Relaxed structures: I41/amd Sn(110) on Fm-3m Ni(110)

4 cells of Sn(110) on 6 of Ni(110), with [1-1-1] along [1-1-2]; the film is strained by +1.2% and −4.0% in the plane and +1.5% along its normal. The learned potential PET-MAD placed the film on the substrate, for up to three pairs of terminations. DFT then relaxed up to 6 Å on each side of the interface, with the rest of the substrate held and the rest of the film rigid, and the same atoms of each slab alone.

The interface (Ni60Sn24), relaxed in r2SCAN+rVV10:
84
Lattice="2.4529 3.469 0 -9.8118 6.938 0 0 0 38.4" pbc="T T F"
Ni -1.226 1.734 7.48
Ni 1.226 1.734 7.48
Ni -6.132 5.204 7.48
Ni -3.679 5.204 7.48
Ni -1.226 5.204 7.48
Ni -6.132 8.672 7.48
Ni 0 0 8.707
Ni -4.906 3.469 8.707
Ni -2.453 3.469 8.707
Ni 0 3.469 8.707
Ni -7.359 6.938 8.707
Ni -4.906 6.938 8.707
Ni -1.226 1.734 9.933
Ni 1.226 1.734 9.933
Ni -6.132 5.204 9.933
Ni -3.679 5.204 9.933
Ni -1.226 5.204 9.933
Ni -6.132 8.672 9.933
Ni 0 0 11.16
Ni -4.906 3.469 11.16
Ni -2.453 3.469 11.16
Ni 0 3.469 11.16
Ni -7.359 6.938 11.16
Ni -4.906 6.938 11.16
Ni -1.226 1.734 12.386
Ni 1.226 1.734 12.386
Ni -6.132 5.204 12.386
Ni -3.679 5.204 12.386
Ni -1.226 5.204 12.386
Ni -6.132 8.672 12.386
Ni 0.002 0.002 13.619
Ni -4.905 3.469 13.614
Ni -2.452 3.467 13.606
Ni 0 3.468 13.618
Ni -7.359 6.94 13.607
Ni -4.907 6.938 13.614
Ni -1.228 1.728 14.828
Ni 1.23 1.743 14.829
Ni -6.136 5.197 14.819
Ni -3.675 5.209 14.818
Ni -1.226 5.202 14.835
Ni -6.131 8.674 14.835
Ni -2.45 3.466 16.04
Ni -7.359 6.941 16.041
Ni -4.893 3.475 16.065
Ni -0.008 3.466 16.076
Ni -9.798 6.946 16.076
Ni -4.918 6.929 16.064
Ni -6.156 5.183 17.247
Ni -3.655 5.22 17.246
Ni -1.237 1.72 17.275
Ni -1.221 5.202 17.324
Ni -8.563 8.695 17.279
Ni -6.131 8.675 17.323
Ni -2.443 3.462 18.429
Ni -7.36 6.95 18.433
Ni 0.015 0.076 18.548
Ni -4.886 3.553 18.541
Ni -4.926 6.846 18.538
Ni 0.009 3.404 18.556
Sn -1.511 1.823 20.039
Sn -6.466 5.213 19.957
Sn -3.359 5.175 19.953
Sn -8.218 8.618 20.068
Sn -9.452 6.783 22.398
Sn -0.266 4.17 22.544
Sn -3.267 4.953 22.825
Sn -6.475 5.821 22.789
Sn 0.586 1.997 24.542
Sn -2.434 2.743 24.642
Sn -3.085 7.183 24.629
Sn -6.246 8.128 24.567
Sn 1.613 3.812 26.728
Sn -1.454 4.679 26.728
Sn -4.52 5.547 26.728
Sn -7.586 6.414 26.728
Sn -1.147 2.51 28.838
Sn -4.214 3.377 28.838
Sn -4.827 7.713 28.838
Sn -7.893 8.581 28.838
Sn 0.081 4.242 30.904
Sn -2.985 5.109 30.904
Sn -6.051 5.976 30.904
Sn -9.117 6.844 30.904

The strained slab of I41/amd Sn(110) alone (Sn24), relaxed in r2SCAN+rVV10:
24
Lattice="2.4529 3.469 0 -9.8118 6.938 0 0 0 24" pbc="T T F"
Sn -0.794 2.024 6.799
Sn -3.86 2.892 6.801
Sn -4.473 7.228 6.8
Sn -7.539 8.095 6.8
Sn -0.266 4.147 8.779
Sn -3.333 5.016 8.78
Sn -6.398 5.883 8.78
Sn -9.465 6.75 8.779
Sn 0.686 1.912 10.911
Sn -2.38 2.78 10.911
Sn -2.994 7.116 10.912
Sn -6.06 7.983 10.911
Sn 1.568 3.838 13.033
Sn -1.498 4.705 13.033
Sn -4.564 5.572 13.033
Sn -7.631 6.44 13.033
Sn -1.192 2.536 15.142
Sn -4.258 3.403 15.142
Sn -4.872 7.739 15.142
Sn -7.938 8.607 15.142
Sn 0.037 4.268 17.209
Sn -3.029 5.135 17.209
Sn -6.096 6.002 17.209
Sn -9.162 6.87 17.209
